Relaxed point defects in Al2TiO5 (Cmcm)

Each is one defect in a periodic cell, named by the atoms that it adds and removes. Nearby atoms may have rearranged, and its site needn't be the most stable one. Unless it was free, the lattice is the bulk crystal's, which may come from another functional.

Cr in place of one Al atom (Al23CrO60Ti12, atomic moments summing to 2.7 μB), loosely relaxed in r2SCAN:
96
Lattice="3.5921 -9.347 0 8.9803 4.6735 0 3.5921 0 9.6707" pbc="T T T"
Al 1.8 -3.367 0.54
Al 5.38 -3.366 0.535
Al 8.937 -3.366 0.533
Al 3.639 1.303 0.531
Al 7.192 1.307 0.54
Cr 3.595 -8.013 0.551
O 5.472 -7.574 0.63
O 3.592 -2.925 0.636
O 7.166 -2.92 0.641
O 10.697 -2.9 0.631
O 8.984 1.733 0.641
O 5.407 1.756 0.64
O 5.392 -5.091 1.124
O 8.972 -5.091 1.127
O 3.608 -0.421 1.127
O 7.174 -0.42 1.127
O 10.776 -0.419 1.125
O 8.983 4.199 1.138
O 7.206 -7.159 2.43
Ti 5.409 -6.402 2.413
Ti 8.99 -6.398 2.421
O 5.385 -2.487 2.42
O 8.964 -2.483 2.428
Ti 3.595 -1.731 2.418
Ti 7.177 -1.726 2.421
Ti 10.763 -1.73 2.413
O 7.184 2.176 2.427
O 10.787 2.176 2.419
Ti 8.985 2.919 2.435
O 12.577 -2.455 2.45
O 5.405 -5.091 3.702
O 8.983 -5.089 3.708
O 12.578 -5.096 3.708
O 3.597 -0.418 3.707
O 7.178 -0.416 3.708
O 10.766 -0.42 3.703
O 5.396 -7.598 4.195
O 3.595 -2.928 4.194
O 7.18 -2.923 4.199
O 10.774 -2.927 4.191
O 8.984 1.744 4.201
O 5.391 1.753 4.207
Al 7.19 -8.037 4.295
Al 5.389 -3.364 4.293
Al 8.976 -3.36 4.294
Al 12.575 -3.363 4.292
Al 7.185 1.31 4.299
Al 10.782 1.307 4.294
Al 5.389 -5.99 5.369
Al 8.985 -5.988 5.377
Al 3.594 -1.314 5.374
Al 7.182 -1.315 5.376
Al 10.775 -1.319 5.369
Al 8.986 3.36 5.377
O 7.186 -6.425 5.487
O 10.782 -6.426 5.478
O 5.387 -1.752 5.478
O 8.978 -1.753 5.473
O 12.574 -1.753 5.469
O 10.782 2.92 5.472
O 5.384 -4.262 5.96
O 8.979 -4.26 5.962
O 12.575 -4.258 5.962
O 3.593 0.416 5.965
O 7.186 0.413 5.965
O 10.783 0.41 5.96
Ti 7.184 -7.611 7.247
Ti 5.387 -2.951 7.248
Ti 8.977 -2.948 7.247
Ti 12.564 -2.943 7.248
O 7.181 -2.195 7.249
O 10.768 -2.194 7.24
Ti 10.78 1.722 7.246
O 8.992 2.48 7.244
O 5.382 -6.866 7.26
O 8.988 -6.866 7.259
O 3.594 -2.197 7.251
Ti 7.195 1.728 7.251
O 7.19 -8.948 8.519
O 5.382 -4.259 8.538
O 8.991 -4.259 8.537
O 12.563 -4.255 8.537
O 7.209 0.412 8.537
O 10.768 0.418 8.539
O 7.186 -6.389 9.008
O 10.803 -6.419 9.009
O 5.391 -1.755 9.029
O 8.976 -1.755 9.022
O 12.547 -1.741 9.012
O 10.784 2.922 9.028
Al 9.006 -5.986 9.121
Al 12.587 -5.981 9.125
Al 7.184 -1.316 9.127
Al 10.762 -1.308 9.125
Al 14.345 -1.312 9.122
Al 12.577 3.342 9.129

Cr in place of one Al atom (Al47CrO120Ti24, charge +1, atomic moments summing to 1.8 μB), loosely relaxed in r2SCAN:
192
Lattice="0 9.347 9.6707 0 9.347 -9.6707 -10.7763 9.347 0" pbc="T T T"
O -1.779 11.109 -9.059
O -7.184 15.776 -9.027
O -0.001 8.903 -8.568
O -5.392 13.605 -8.542
O -3.58 11.539 -7.277
Ti -5.391 12.297 -7.254
O -5.388 16.219 -7.254
Ti -7.18 16.967 -7.251
Ti -0.001 7.56 -7.212
O -0.001 11.539 -7.244
Ti -1.796 12.311 -7.24
O -8.983 16.201 -7.246
O -3.594 8.931 -5.969
O -0.001 8.922 -5.986
O -8.983 13.606 -5.962
O -5.383 13.606 -5.967
O -1.795 13.609 -5.965
O -7.184 18.278 -5.968
O -0.001 6.421 -5.485
O -5.385 11.102 -5.484
O -1.796 11.101 -5.482
O -7.18 15.775 -5.479
O -3.589 15.776 -5.475
O -8.983 20.448 -5.481
Al -3.592 10.659 -5.378
Al -0.001 10.656 -5.375
Al -8.968 15.329 -5.369
Al -5.383 15.334 -5.374
Al -3.596 8.037 -4.297
Al -0.002 8.038 -4.291
Al -8.968 12.715 -4.302
Al -5.383 12.711 -4.298
Al -1.796 12.705 -4.288
Al -7.182 17.384 -4.297
Al -3.593 17.382 -4.295
Al -8.983 22.052 -4.288
O -1.796 7.593 -4.201
O -7.179 12.267 -4.196
O -3.59 12.267 -4.198
O -0.001 12.267 -4.198
O -8.983 16.94 -4.201
O -5.388 16.943 -4.194
O -3.592 9.764 -3.711
O -0.003 9.763 -3.718
O -8.98 14.438 -3.706
O -5.389 14.438 -3.707
O -1.798 14.436 -3.71
O -7.188 19.111 -3.71
Ti -1.798 6.411 -2.421
O -3.591 7.158 -2.421
O -0.002 7.165 -2.425
Ti -7.177 11.071 -2.423
Ti -3.591 11.07 -2.418
Ti -0.002 11.072 -2.417
O -8.979 11.842 -2.416
O -5.39 11.827 -2.417
O -1.796 11.827 -2.42
Ti -5.394 15.747 -2.418
Ti -1.806 15.741 -2.421
Ti -8.982 15.759 -2.421
O -7.189 16.506 -2.421
O -3.595 16.5 -2.414
Ti -7.19 20.417 -2.418
O -8.984 21.174 -2.42
O -1.796 5.098 -1.132
O -7.187 9.765 -1.127
O -3.591 9.763 -1.13
O -0.002 9.763 -1.13
O -8.984 14.445 -1.132
O -5.393 14.437 -1.128
O -1.797 14.437 -1.128
O -7.189 19.11 -1.13
O -3.593 19.112 -1.127
O -8.982 23.784 -1.128
O -0.001 2.925 -0.676
Al -1.812 3.381 -0.568
O -5.39 7.595 -0.639
O -1.797 7.596 -0.645
O -7.184 12.26 -0.628
O -3.59 12.268 -0.644
O -0.002 12.266 -0.645
Al -8.967 12.728 -0.568
O -8.982 16.943 -0.644
O -5.389 16.943 -0.639
O -1.797 16.94 -0.639
Al -0.001 17.33 -0.574
O -7.19 21.615 -0.643
Al -7.185 8.032 -0.541
Al -3.594 8.035 -0.54
Al -0.002 8.036 -0.54
Al -5.382 12.711 -0.54
Al -1.796 12.707 -0.542
Al -7.186 17.383 -0.54
Al -3.594 17.379 -0.541
Al -8.984 22.053 -0.542
Al -5.398 22.058 -0.539
Cr -0.001 1.259 0.512
Al -5.385 5.988 0.54
Al -1.794 5.99 0.54
Al -7.153 10.654 0.538
Al -3.585 10.658 0.539
Al -0.002 10.659 0.539
Al -8.984 15.337 0.54
Al -5.394 15.335 0.54
Al -1.804 15.328 0.54
Al -7.194 20.006 0.539
Al -3.626 20.001 0.538
Al -8.975 24.674 0.54
O -3.589 6.425 0.642
O -0.001 6.428 0.641
O -8.998 11.109 0.612
O -5.378 11.097 0.641
O -1.795 11.101 0.642
O -7.19 15.772 0.642
O -3.595 15.776 0.644
O -8.985 20.447 0.643
O -5.401 20.444 0.642
O -0.001 15.774 0.651
O -1.785 4.248 1.118
O -7.201 8.936 1.128
O -3.589 8.931 1.128
O -0.001 8.932 1.131
O -8.993 13.595 1.118
O -5.386 13.605 1.129
O -1.797 13.604 1.128
O -7.19 18.278 1.129
O -3.578 18.283 1.127
O -8.983 22.95 1.128
O -1.794 6.864 2.417
Ti -3.59 7.624 2.418
Ti -0.001 7.621 2.417
O -7.198 11.54 2.394
O -3.59 11.543 2.421
O -0.001 11.536 2.422
Ti -8.982 12.311 2.431
Ti -5.387 12.297 2.417
Ti -1.796 12.295 2.414
O -8.984 16.211 2.417
O -5.39 16.219 2.417
O -1.796 16.201 2.424
Ti -7.188 16.97 2.418
Ti -3.599 16.967 2.42
O -7.188 20.891 2.421
Ti -8.983 21.642 2.415
O -3.588 8.932 3.708
O -0.001 8.929 3.717
O -8.983 13.609 3.705
O -5.394 13.606 3.704
O -1.797 13.607 3.707
O -7.189 18.28 3.708
O -0.001 6.429 4.199
O -5.394 11.102 4.187
O -1.794 11.104 4.202
O -7.19 15.776 4.195
O -3.6 15.775 4.192
O -8.986 20.451 4.202
Al -1.796 5.995 4.296
Al -7.187 10.659 4.293
Al -3.595 10.66 4.291
Al -0.002 10.655 4.282
Al -8.983 15.342 4.296
Al -5.396 15.334 4.296
Al -1.811 15.329 4.301
Al -7.184 20.008 4.291
Al -0.002 8.033 5.38
Al -5.396 12.711 5.373
Al -1.811 12.714 5.368
Al -7.186 17.382 5.375
O -1.796 7.597 5.482
O -7.189 12.267 5.473
O -3.6 12.268 5.475
O -0.002 12.275 5.492
O -8.983 16.944 5.482
O -5.391 16.943 5.476
O -3.596 9.766 5.965
O -0.002 9.769 5.982
O -8.982 14.436 5.961
O -5.393 14.437 5.964
O -1.801 14.438 5.964
O -7.185 19.112 5.965
Ti -3.604 11.072 7.248
Ti -0.003 11.123 7.207
Ti -8.974 15.741 7.249
O -0.002 7.154 7.263
O -5.39 11.827 7.254
O -1.802 11.843 7.256
Ti -5.387 15.747 7.253
O -7.185 16.5 7.255
O -0.001 9.75 8.54
O -5.388 14.437 8.543
O -3.595 12.26 9.043
O -8.982 16.94 9.031

Cr in place of one Al atom (Al47CrO120Ti24, charge +2, atomic moments summing to 0.9 μB), relaxed in r2SCAN:
192
Lattice="0 9.347 9.6707 0 9.347 -9.6707 -10.7763 9.347 0" pbc="T T T"
O -1.703 11.011 -9.061
O -7.179 15.777 -9.027
O -10.774 18.277 -8.583
O -5.388 13.605 -8.546
O -3.554 11.541 -7.332
Ti -5.381 12.298 -7.259
O -5.38 16.222 -7.258
Ti -7.168 16.968 -7.25
Ti -0.001 7.531 -7.179
O -0.001 11.551 -7.237
Ti -1.784 12.335 -7.223
O -8.977 16.205 -7.248
O -3.592 8.932 -5.968
O -0.002 8.922 -5.995
O -8.976 13.615 -5.969
O -5.367 13.609 -5.973
O -1.798 13.618 -5.963
O -7.186 18.279 -5.967
O -0.002 6.416 -5.504
O -5.371 11.104 -5.501
O -1.8 11.105 -5.48
O -7.171 15.777 -5.483
O -3.584 15.783 -5.475
O -8.979 20.452 -5.48
Al -3.586 10.652 -5.364
Al -0.001 10.661 -5.374
Al -8.954 15.333 -5.371
Al -5.375 15.337 -5.376
Al -3.604 8.041 -4.295
Al -0.002 8.052 -4.279
Al -8.949 12.73 -4.319
Al -5.378 12.719 -4.306
Al -1.798 12.706 -4.269
Al -7.175 17.387 -4.295
Al -3.593 17.386 -4.301
Al -8.981 22.053 -4.269
O -1.796 7.595 -4.217
O -7.168 12.268 -4.203
O -3.594 12.269 -4.19
O -0.001 12.275 -4.199
O -8.984 16.942 -4.217
O -5.383 16.946 -4.193
O -3.594 9.766 -3.704
O -0.002 9.772 -3.723
O -8.975 14.447 -3.71
O -5.385 14.44 -3.71
O -1.799 14.442 -3.71
O -7.186 19.112 -3.704
Ti -1.799 6.435 -2.434
O -3.591 7.169 -2.43
O -0.002 7.185 -2.447
Ti -7.173 11.06 -2.428
Ti -3.592 11.077 -2.411
Ti -0.002 11.081 -2.415
O -5.402 11.829 -2.393
O -1.796 11.837 -2.424
O -8.974 11.856 -2.417
Ti -5.396 15.747 -2.419
Ti -1.81 15.746 -2.421
Ti -8.982 15.781 -2.433
O -7.189 16.516 -2.431
O -3.596 16.5 -2.405
Ti -7.187 20.423 -2.412
O -8.983 21.183 -2.424
O -1.79 5.118 -1.142
O -7.196 9.762 -1.125
O -3.586 9.767 -1.13
O -0.002 9.77 -1.133
O -5.419 14.434 -1.131
O -1.792 14.447 -1.124
O -8.991 14.464 -1.142
O -7.194 19.115 -1.129
O -3.584 19.108 -1.125
O -8.988 23.794 -1.125
O -0.002 2.92 -0.702
O -1.793 7.6 -0.654
O -8.987 16.947 -0.655
Al -1.803 3.415 -0.613
O -5.383 7.594 -0.639
O -7.22 12.236 -0.591
O -3.588 12.276 -0.646
O -0.002 12.272 -0.649
Al -8.977 12.761 -0.611
O -5.397 16.942 -0.639
O -1.798 16.95 -0.632
Al -0.001 17.301 -0.585
O -7.192 21.623 -0.646
Al -7.18 8.028 -0.541
Al -3.589 8.04 -0.54
Al -0.002 8.046 -0.539
Al -5.388 12.709 -0.539
Al -1.795 12.716 -0.545
Al -7.191 17.387 -0.54
Al -3.6 17.375 -0.542
Al -8.985 22.062 -0.545
Al -5.391 22.056 -0.539
Cr -0.002 1.22 0.471
Al -5.376 5.988 0.538
Al -1.791 5.988 0.537
Al -7.134 10.651 0.543
Al -3.579 10.66 0.538
Al -0.001 10.662 0.538
Al -8.989 15.335 0.537
Al -5.403 15.335 0.538
Al -1.812 15.334 0.546
Al -7.201 20.008 0.539
Al -3.645 19.997 0.542
Al -8.968 24.68 0.545
O -3.58 6.424 0.643
O -0.002 6.429 0.639
O -9.076 11.015 0.605
O -5.368 11.099 0.636
O -1.792 11.109 0.646
O -7.2 15.771 0.642
O -3.601 15.777 0.643
O -5.411 20.445 0.636
O -8.987 20.456 0.646
O -0.002 15.795 0.664
O -1.762 4.221 1.092
O -7.2 8.935 1.127
O -3.58 8.933 1.128
O -0.001 8.935 1.135
O -9.016 13.569 1.093
O -5.39 13.605 1.125
O -1.789 13.611 1.128
O -7.199 18.281 1.128
O -3.579 18.281 1.126
O -8.99 22.957 1.128
O -7.224 11.541 2.339
O -1.788 6.856 2.418
Ti -3.582 7.626 2.415
Ti -0.001 7.621 2.416
O -3.592 11.55 2.425
O -0.001 11.536 2.432
Ti -8.993 12.335 2.449
Ti -5.396 12.298 2.411
Ti -1.798 12.299 2.408
O -8.99 16.204 2.418
O -5.398 16.222 2.412
O -1.802 16.205 2.422
Ti -7.196 16.973 2.415
Ti -3.61 16.968 2.42
O -7.187 20.897 2.425
Ti -8.981 21.647 2.409
O -3.584 8.938 3.706
O -0.001 8.932 3.723
O -8.979 13.618 3.709
O -5.411 13.609 3.697
O -1.802 13.615 3.702
O -7.194 18.285 3.706
O -0.001 6.433 4.205
O -5.408 11.104 4.169
O -1.791 11.117 4.211
O -7.194 15.783 4.196
O -3.608 15.777 4.187
O -8.988 20.464 4.211
Al -1.794 6.007 4.302
Al -7.193 10.651 4.307
Al -3.601 10.667 4.278
Al -0.001 10.659 4.254
Al -5.404 15.337 4.294
Al -1.825 15.333 4.299
Al -8.984 15.354 4.302
Al -7.179 20.014 4.278
Al -0.001 8.041 5.38
Al -5.401 12.719 5.365
Al -1.831 12.73 5.351
Al -7.185 17.386 5.37
O -1.794 7.607 5.491
O -7.185 12.269 5.481
O -3.611 12.269 5.468
O -0.002 12.299 5.5
O -5.395 16.945 5.478
O -8.984 16.954 5.491
O -3.599 9.768 5.96
O -0.001 9.783 5.993
O -8.98 14.442 5.962
O -5.395 14.441 5.96
O -1.806 14.447 5.961
O -7.181 19.115 5.961
Ti -3.608 11.06 7.243
Ti -0.002 11.178 7.153
O -0.002 7.166 7.278
O -5.377 11.829 7.278
O -1.807 11.857 7.253
Ti -8.969 15.746 7.251
Ti -5.385 15.747 7.252
O -7.183 16.5 7.265
O -5.359 14.434 8.54
O -0.004 9.76 8.554
O -8.981 16.95 9.038
O -3.559 12.235 9.08
